Relaxed structures: P-4m2 HgCdTe2(100) [zincblende (110)] on P42/nmc HfO2(101)

3 cells of HgCdTe2(100) on 4 of HfO2(101), with [001] along [10-1]; the film is strained by +3.1% and −4.4% in the plane and +1.5% along its normal. The learned potential PET-MAD placed the film on the substrate, for up to three pairs of terminations. DFT then relaxed up to 6 Å on each side of the interface, with the rest of the substrate held and the rest of the film rigid, and the same atoms of each slab alone.

The interface (15 Cd, 56 Hf, 15 Hg, 112 O and 30 Te atoms), relaxed in r2SCAN+rVV10:
228
Lattice="0 6.265 0 -14.2569 0 0 0 0 56" pbc="T T F"
O -12.491 5.683 6.575
O -8.926 5.683 6.575
O -5.362 5.683 6.575
O -1.798 5.683 6.575
O -10.693 2.238 6.778
O -7.128 2.238 6.778
O -3.564 2.238 6.778
O 0 2.238 6.778
Hf -12.481 1.302 7.409
Hf -8.917 1.302 7.409
Hf -5.352 1.302 7.409
Hf -1.788 1.302 7.409
Hf -14.245 4.524 7.506
Hf -10.681 4.524 7.506
Hf -7.116 4.524 7.506
Hf -3.552 4.524 7.506
O -12.471 3.644 8.09
O -8.907 3.644 8.09
O -5.343 3.644 8.09
O -1.779 3.644 8.09
O -10.698 0.114 8.335
O -7.134 0.114 8.335
O -3.57 0.114 8.335
O -0.006 0.114 8.335
O -12.479 1.509 9.477
O -8.915 1.509 9.477
O -5.35 1.509 9.477
O -1.786 1.509 9.477
O -14.255 4.261 9.739
O -10.691 4.261 9.739
O -7.126 4.261 9.739
O -3.562 4.261 9.739
Hf -12.476 3.38 10.335
Hf -8.911 3.38 10.335
Hf -5.347 3.38 10.335
Hf -1.783 3.38 10.335
Hf -10.692 0.277 10.379
Hf -7.127 0.277 10.379
Hf -3.563 0.277 10.379
Hf 0.001 0.277 10.379
O -12.474 5.679 10.963
O -8.91 5.679 10.963
O -5.346 5.679 10.963
O -1.782 5.679 10.963
O -10.693 2.149 11.229
O -7.128 2.149 11.229
O -3.564 2.149 11.229
O 0 2.149 11.229
O -12.475 3.565 12.419
O -8.911 3.565 12.419
O -5.346 3.565 12.419
O -1.782 3.565 12.419
O -10.693 0.022 12.704
O -7.128 0.022 12.704
O -3.564 0.022 12.704
O 0 0.022 12.704
Hf -10.693 2.3 13.294
Hf -7.128 2.3 13.294
Hf -3.564 2.3 13.294
Hf 0 2.3 13.294
Hf -12.475 5.433 13.294
Hf -8.911 5.433 13.294
Hf -5.346 5.433 13.294
Hf -1.782 5.433 13.294
O -12.475 1.446 13.885
O -8.911 1.446 13.885
O -5.346 1.446 13.885
O -1.782 1.446 13.885
O -10.693 4.168 14.169
O -7.128 4.168 14.169
O -3.564 4.168 14.169
O 0 4.168 14.169
O -12.475 5.593 15.351
O -8.911 5.593 15.351
O -5.346 5.593 15.351
O -1.782 5.593 15.351
O -10.693 2.05 15.635
O -7.128 2.05 15.635
O -3.564 2.05 15.635
O 0 2.05 15.635
Hf -12.475 1.196 16.226
Hf -8.911 1.196 16.226
Hf -5.346 1.196 16.226
Hf -1.782 1.196 16.226
Hf -10.693 4.328 16.226
Hf -7.128 4.328 16.226
Hf -3.564 4.328 16.226
Hf 0 4.328 16.226
O -12.475 3.474 16.816
O -8.911 3.474 16.816
O -5.346 3.474 16.816
O -1.782 3.474 16.816
O -10.693 6.196 17.101
O -7.128 6.196 17.101
O -3.564 6.196 17.101
O 0 6.196 17.101
O -12.475 1.356 18.282
O -8.911 1.356 18.282
O -5.346 1.356 18.282
O -1.782 1.356 18.282
O -10.693 4.077 18.566
O -7.128 4.077 18.566
O -3.564 4.077 18.566
O 0 4.077 18.566
Hf -10.693 0.091 19.157
Hf -7.128 0.091 19.157
Hf -3.564 0.091 19.157
Hf 0 0.091 19.157
Hf -12.475 3.223 19.157
Hf -8.911 3.223 19.157
Hf -5.346 3.223 19.157
Hf -1.782 3.223 19.157
O -12.475 5.502 19.747
O -8.911 5.502 19.747
O -5.346 5.502 19.747
O -1.782 5.502 19.747
O -10.693 1.959 20.032
O -7.128 1.959 20.032
O -3.564 1.959 20.032
O 0 1.959 20.032
O -12.482 3.361 21.224
O -8.89 3.363 21.226
O -5.261 3.44 21.202
O -1.81 3.391 21.225
O -7.164 6.045 21.474
O -10.708 6.119 21.509
O -3.505 6.099 21.519
O -0.032 6.108 21.541
Hf -8.928 5.23 22.028
Hf -10.711 2.096 22.118
Hf -7.109 2.105 22.094
Hf -0.038 2.081 22.108
Hf -3.625 2.161 22.075
Hf -12.494 5.227 22.053
Hf -5.344 5.317 22.144
Hf -1.79 5.225 22.169
O -5.36 1.198 22.39
O -12.506 1.257 22.735
O -8.898 1.27 22.729
O -1.831 1.353 22.803
O -6.951 3.93 22.998
O -0.059 3.906 23.008
O -10.68 3.983 22.961
O -3.566 4.06 23.05
O -8.736 5.353 24.03
O -12.567 5.325 24.052
O -1.666 5.514 24.248
O -5.386 5.592 24.262
O -7.03 1.734 24.431
O -10.691 1.786 24.357
O -3.77 1.818 24.376
O -0.022 1.728 24.569
Hf -8.919 0.91 24.934
Hf -12.456 0.87 25.01
Hf -1.948 1.154 24.994
Hf -10.68 4.02 24.995
Hf -7.15 4.187 25.015
Hf -14.179 4.103 25.056
Hf -3.609 4.296 25.054
Hf -5.388 1.094 25.375
O -1.888 3.296 25.526
O -12.435 3.155 25.613
O -8.865 3.184 25.566
O -5.335 3.374 25.69
O -10.616 5.897 25.697
O -7.424 5.944 26.102
O -3.504 6.113 26.068
O -13.679 5.746 26.183
Te -10.592 1.353 28.068
Te -1.01 1.564 28.135
Te -5.778 1.452 28.328
Cd -13.046 6.118 28.31
Cd -8.137 6.189 28.282
Cd -3.339 0.094 28.42
Hg -10.583 2.765 30.412
Te -12.894 4.466 30.532
Te -8.271 4.488 30.499
Te -3.397 4.518 30.509
Hg -1.024 2.984 30.567
Hg -5.838 3.161 30.673
Cd -12.939 6.077 32.85
Cd -8.187 6.077 32.85
Cd -3.434 6.077 32.85
Te -10.562 1.351 32.85
Te -5.81 1.351 32.85
Te -1.058 1.351 32.85
Hg -10.563 2.943 35.19
Hg -5.811 2.943 35.19
Hg -1.058 2.943 35.19
Te -12.939 4.496 35.19
Te -8.187 4.496 35.19
Te -3.434 4.496 35.19
Te -10.562 1.351 37.53
Te -5.81 1.351 37.53
Te -1.058 1.351 37.53
Cd -12.939 6.077 37.529
Cd -8.187 6.077 37.529
Cd -3.434 6.077 37.529
Hg -10.563 2.943 39.87
Hg -5.811 2.943 39.87
Hg -1.058 2.943 39.87
Te -12.939 4.496 39.869
Te -8.187 4.496 39.869
Te -3.434 4.496 39.869
Te -10.562 1.351 42.209
Te -5.81 1.351 42.209
Te -1.058 1.351 42.209
Cd -12.939 6.077 42.209
Cd -8.187 6.077 42.209
Cd -3.434 6.077 42.209
Hg -10.563 2.943 44.55
Hg -5.811 2.943 44.55
Hg -1.058 2.943 44.55
Te -12.939 4.496 44.549
Te -8.187 4.496 44.549
Te -3.434 4.496 44.549
Te -10.56 1.299 46.866
Te -5.808 1.299 46.866
Te -1.056 1.299 46.866
Cd -12.937 6.003 46.956
Cd -8.184 6.003 46.956
Cd -3.432 6.003 46.956
Hg -10.557 3.414 48.677
Hg -5.805 3.414 48.677
Hg -1.052 3.414 48.677
Te -12.935 4.658 49.443
Te -8.183 4.658 49.443
Te -3.431 4.658 49.443

The strained slab of P-4m2 HgCdTe2(100) [zincblende (110)] alone (15 Cd, 15 Hg and 30 Te atoms), relaxed in r2SCAN+rVV10:
60
Lattice="0 6.265 0 -14.2569 0 0 0 0 34.56" pbc="T T F"
Te -10.584 1.49 6.525
Te -5.832 1.49 6.525
Te -1.08 1.49 6.525
Cd -12.963 0.241 7.324
Cd -8.21 0.241 7.324
Cd -3.458 0.241 7.324
Hg -10.575 2.801 9
Hg -5.822 2.801 9
Hg -1.07 2.801 9
Te -12.954 4.414 9.15
Te -8.201 4.414 9.15
Te -3.449 4.414 9.15
Te -10.58 1.328 11.442
Te -5.828 1.328 11.442
Te -1.075 1.328 11.442
Cd -12.957 6.053 11.441
Cd -8.204 6.053 11.441
Cd -3.452 6.053 11.441
Hg -10.581 2.919 13.782
Hg -5.828 2.919 13.782
Hg -1.076 2.919 13.782
Te -12.957 4.473 13.781
Te -8.204 4.473 13.781
Te -3.452 4.473 13.781
Te -10.58 1.328 16.122
Te -5.828 1.328 16.122
Te -1.075 1.328 16.122
Cd -12.957 6.053 16.121
Cd -8.204 6.053 16.121
Cd -3.452 6.053 16.121
Hg -10.581 2.919 18.462
Hg -5.828 2.919 18.462
Hg -1.076 2.919 18.462
Te -12.957 4.473 18.461
Te -8.204 4.473 18.461
Te -3.452 4.473 18.461
Te -10.58 1.328 20.801
Te -5.828 1.328 20.801
Te -1.075 1.328 20.801
Cd -12.957 6.053 20.801
Cd -8.204 6.053 20.801
Cd -3.452 6.053 20.801
Hg -10.581 2.919 23.141
Hg -5.828 2.919 23.141
Hg -1.076 2.919 23.141
Te -12.957 4.473 23.141
Te -8.204 4.473 23.141
Te -3.452 4.473 23.141
Te -10.578 1.275 25.458
Te -5.826 1.275 25.458
Te -1.073 1.275 25.458
Cd -12.954 5.979 25.548
Cd -8.202 5.979 25.548
Cd -3.45 5.979 25.548
Hg -10.575 3.39 27.268
Hg -5.822 3.39 27.268
Hg -1.07 3.39 27.268
Te -12.953 4.634 28.035
Te -8.201 4.634 28.035
Te -3.449 4.634 28.035

The interface (15 Cd, 56 Hf, 15 Hg, 112 O and 30 Te atoms), relaxed in r2SCAN+rVV10:
228
Lattice="0 6.265 0 -14.2569 0 0 0 0 57.6" pbc="T T F"
O -12.491 5.683 7.28
O -8.926 5.683 7.28
O -5.362 5.683 7.28
O -1.798 5.683 7.28
O -10.693 2.238 7.483
O -7.128 2.238 7.483
O -3.564 2.238 7.483
O 0 2.238 7.483
Hf -12.481 1.302 8.114
Hf -8.917 1.302 8.114
Hf -5.352 1.302 8.114
Hf -1.788 1.302 8.114
Hf -14.245 4.524 8.211
Hf -10.681 4.524 8.211
Hf -7.116 4.524 8.211
Hf -3.552 4.524 8.211
O -12.471 3.644 8.795
O -8.907 3.644 8.795
O -5.343 3.644 8.795
O -1.779 3.644 8.795
O -10.698 0.114 9.04
O -7.134 0.114 9.04
O -3.57 0.114 9.04
O -0.006 0.114 9.04
O -12.479 1.509 10.182
O -8.915 1.509 10.182
O -5.35 1.509 10.182
O -1.786 1.509 10.182
O -14.255 4.261 10.445
O -10.691 4.261 10.445
O -7.126 4.261 10.445
O -3.562 4.261 10.445
Hf -12.476 3.38 11.04
Hf -8.911 3.38 11.04
Hf -5.347 3.38 11.04
Hf -1.783 3.38 11.04
Hf -10.692 0.277 11.084
Hf -7.127 0.277 11.084
Hf -3.563 0.277 11.084
Hf 0.001 0.277 11.084
O -12.474 5.679 11.667
O -8.91 5.679 11.667
O -5.346 5.679 11.667
O -1.782 5.679 11.667
O -10.693 2.149 11.934
O -7.128 2.149 11.934
O -3.564 2.149 11.934
O 0 2.149 11.934
O -12.475 3.565 13.124
O -8.911 3.565 13.124
O -5.346 3.565 13.124
O -1.782 3.565 13.124
O -10.693 0.022 13.409
O -7.128 0.022 13.409
O -3.564 0.022 13.409
O 0 0.022 13.409
Hf -10.693 2.3 13.999
Hf -7.128 2.3 13.999
Hf -3.564 2.3 13.999
Hf 0 2.3 13.999
Hf -12.475 5.433 13.999
Hf -8.911 5.433 13.999
Hf -5.346 5.433 13.999
Hf -1.782 5.433 13.999
O -12.475 1.446 14.59
O -8.911 1.446 14.59
O -5.346 1.446 14.59
O -1.782 1.446 14.59
O -10.693 4.168 14.874
O -7.128 4.168 14.874
O -3.564 4.168 14.874
O 0 4.168 14.874
O -12.475 5.593 16.056
O -8.911 5.593 16.056
O -5.346 5.593 16.056
O -1.782 5.593 16.056
O -10.693 2.05 16.34
O -7.128 2.05 16.34
O -3.564 2.05 16.34
O 0 2.05 16.34
Hf -12.475 1.196 16.931
Hf -8.911 1.196 16.931
Hf -5.346 1.196 16.931
Hf -1.782 1.196 16.931
Hf -10.693 4.328 16.931
Hf -7.128 4.328 16.931
Hf -3.564 4.328 16.931
Hf 0 4.328 16.931
O -12.475 3.474 17.521
O -8.911 3.474 17.521
O -5.346 3.474 17.521
O -1.782 3.474 17.521
O -10.693 6.196 17.805
O -7.128 6.196 17.805
O -3.564 6.196 17.805
O 0 6.196 17.805
O -12.475 1.356 18.987
O -8.911 1.356 18.987
O -5.346 1.356 18.987
O -1.782 1.356 18.987
O -10.693 4.077 19.271
O -7.128 4.077 19.271
O -3.564 4.077 19.271
O 0 4.077 19.271
Hf -10.693 0.091 19.862
Hf -7.128 0.091 19.862
Hf -3.564 0.091 19.862
Hf 0 0.091 19.862
Hf -12.475 3.223 19.862
Hf -8.911 3.223 19.862
Hf -5.346 3.223 19.862
Hf -1.782 3.223 19.862
O -12.475 5.502 20.452
O -8.911 5.502 20.452
O -5.346 5.502 20.452
O -1.782 5.502 20.452
O -10.693 1.959 20.737
O -7.128 1.959 20.737
O -3.564 1.959 20.737
O 0 1.959 20.737
O -12.395 3.44 21.912
O -8.918 3.388 21.934
O -5.359 3.355 21.932
O -1.77 3.357 21.932
O -0.046 6.048 22.166
O -10.622 6.099 22.218
O -3.584 6.118 22.226
O -7.154 6.112 22.256
Hf -1.794 5.222 22.741
Hf -14.24 2.124 22.799
Hf -7.165 2.087 22.804
Hf -3.589 2.092 22.832
Hf -10.758 2.168 22.788
Hf -5.363 5.218 22.771
Hf -12.473 5.325 22.809
Hf -8.917 5.221 22.878
O -12.494 1.195 23.044
O -1.77 1.261 23.436
O -5.389 1.267 23.474
O -8.954 1.356 23.518
O -7.163 3.909 23.727
O -14.125 3.97 23.684
O -3.558 3.974 23.668
O -10.668 4.063 23.749
O -5.393 5.327 24.779
O -1.672 5.343 24.763
O -12.494 5.567 24.906
O -10.94 1.828 25.03
O -8.785 5.506 24.96
O -14.144 1.782 25.066
O -3.553 1.797 25.079
O -7.168 1.751 25.338
Hf -1.766 0.934 25.61
Hf -5.34 0.882 25.723
Hf -9.13 1.157 25.667
Hf -3.534 4.074 25.712
Hf -0.003 4.21 25.712
Hf -7.049 4.109 25.777
Hf -10.746 4.308 25.762
Hf -12.559 1.021 26.056
O -1.719 3.194 26.304
O -9.038 3.288 26.272
O -5.289 3.174 26.352
O -12.471 3.38 26.434
O -3.467 5.939 26.477
O -0.135 6.033 26.69
O -10.684 6.154 26.71
O -6.57 5.768 26.885
Te -8.309 1.467 28.914
Te -3.593 1.521 28.905
Te -13.006 1.341 29.081
Hg -5.946 6.231 29.167
Hg -1.256 0.158 29.397
Hg -10.563 0.082 29.577
Cd -3.599 2.838 31.344
Cd -8.226 2.85 31.339
Te -5.918 4.45 31.328
Cd -13.09 2.946 31.387
Te -10.646 4.323 31.444
Te -1.223 4.404 31.359
Te -13.06 1.3 33.694
Te -8.308 1.3 33.694
Te -3.555 1.3 33.694
Hg -10.684 6.011 33.694
Hg -5.932 6.011 33.694
Hg -1.179 6.011 33.694
Cd -13.06 2.88 36.034
Cd -8.308 2.88 36.034
Cd -3.555 2.88 36.034
Te -10.684 4.42 36.034
Te -5.931 4.42 36.034
Te -1.179 4.42 36.034
Te -13.06 1.3 38.374
Te -8.308 1.3 38.374
Te -3.555 1.3 38.374
Hg -10.684 6.011 38.374
Hg -5.932 6.011 38.374
Hg -1.179 6.011 38.374
Cd -13.06 2.88 40.713
Cd -8.308 2.88 40.713
Cd -3.555 2.88 40.713
Te -10.684 4.42 40.714
Te -5.931 4.42 40.714
Te -1.179 4.42 40.714
Te -13.06 1.3 43.053
Te -8.308 1.3 43.053
Te -3.555 1.3 43.053
Hg -10.684 6.011 43.054
Hg -5.932 6.011 43.054
Hg -1.179 6.011 43.054
Cd -13.06 2.88 45.393
Cd -8.308 2.88 45.393
Cd -3.555 2.88 45.393
Te -10.684 4.42 45.393
Te -5.931 4.42 45.393
Te -1.179 4.42 45.393
Te -13.059 1.241 47.684
Te -8.307 1.241 47.684
Te -3.555 1.241 47.684
Hg -10.682 5.894 47.836
Hg -5.93 5.894 47.836
Hg -1.178 5.894 47.836
Cd -13.053 3.329 49.514
Cd -8.301 3.329 49.514
Cd -3.549 3.329 49.514
Te -10.677 4.586 50.311
Te -5.925 4.586 50.311
Te -1.173 4.586 50.311

The strained slab of P-4m2 HgCdTe2(100) [zincblende (110)] alone (15 Cd, 15 Hg and 30 Te atoms), relaxed in r2SCAN+rVV10:
60
Lattice="0 6.265 0 -14.2569 0 0 0 0 34.56" pbc="T T F"
Te -13.063 1.417 6.542
Te -8.312 1.418 6.542
Te -3.559 1.418 6.542
Hg -10.687 0.203 7.329
Hg -5.935 0.203 7.328
Hg -1.183 0.203 7.328
Cd -13.067 2.782 9.001
Cd -8.315 2.783 9.001
Cd -3.562 2.782 9.001
Te -10.691 4.338 9.124
Te -5.938 4.338 9.124
Te -1.186 4.338 9.124
Te -13.067 1.277 11.414
Te -8.315 1.277 11.414
Te -3.563 1.277 11.414
Hg -10.691 5.989 11.415
Hg -5.939 5.989 11.415
Hg -1.187 5.989 11.415
Cd -13.067 2.857 13.754
Cd -8.315 2.857 13.754
Cd -3.563 2.857 13.754
Te -10.691 4.397 13.754
Te -5.939 4.397 13.754
Te -1.186 4.397 13.754
Te -13.067 1.277 16.094
Te -8.315 1.277 16.094
Te -3.563 1.277 16.094
Hg -10.691 5.989 16.095
Hg -5.939 5.989 16.095
Hg -1.187 5.989 16.095
Cd -13.067 2.857 18.434
Cd -8.315 2.857 18.434
Cd -3.563 2.857 18.434
Te -10.691 4.397 18.434
Te -5.939 4.397 18.434
Te -1.186 4.397 18.434
Te -13.067 1.277 20.774
Te -8.315 1.277 20.774
Te -3.563 1.277 20.774
Hg -10.691 5.989 20.774
Hg -5.939 5.989 20.774
Hg -1.187 5.989 20.774
Cd -13.067 2.857 23.113
Cd -8.315 2.857 23.113
Cd -3.563 2.857 23.113
Te -10.691 4.397 23.114
Te -5.939 4.397 23.114
Te -1.186 4.397 23.114
Te -13.066 1.219 25.405
Te -8.314 1.219 25.405
Te -3.562 1.219 25.405
Hg -10.69 5.871 25.557
Hg -5.937 5.871 25.557
Hg -1.185 5.871 25.557
Cd -13.061 3.307 27.235
Cd -8.308 3.307 27.235
Cd -3.556 3.307 27.235
Te -10.685 4.564 28.031
Te -5.932 4.564 28.031
Te -1.18 4.564 28.031
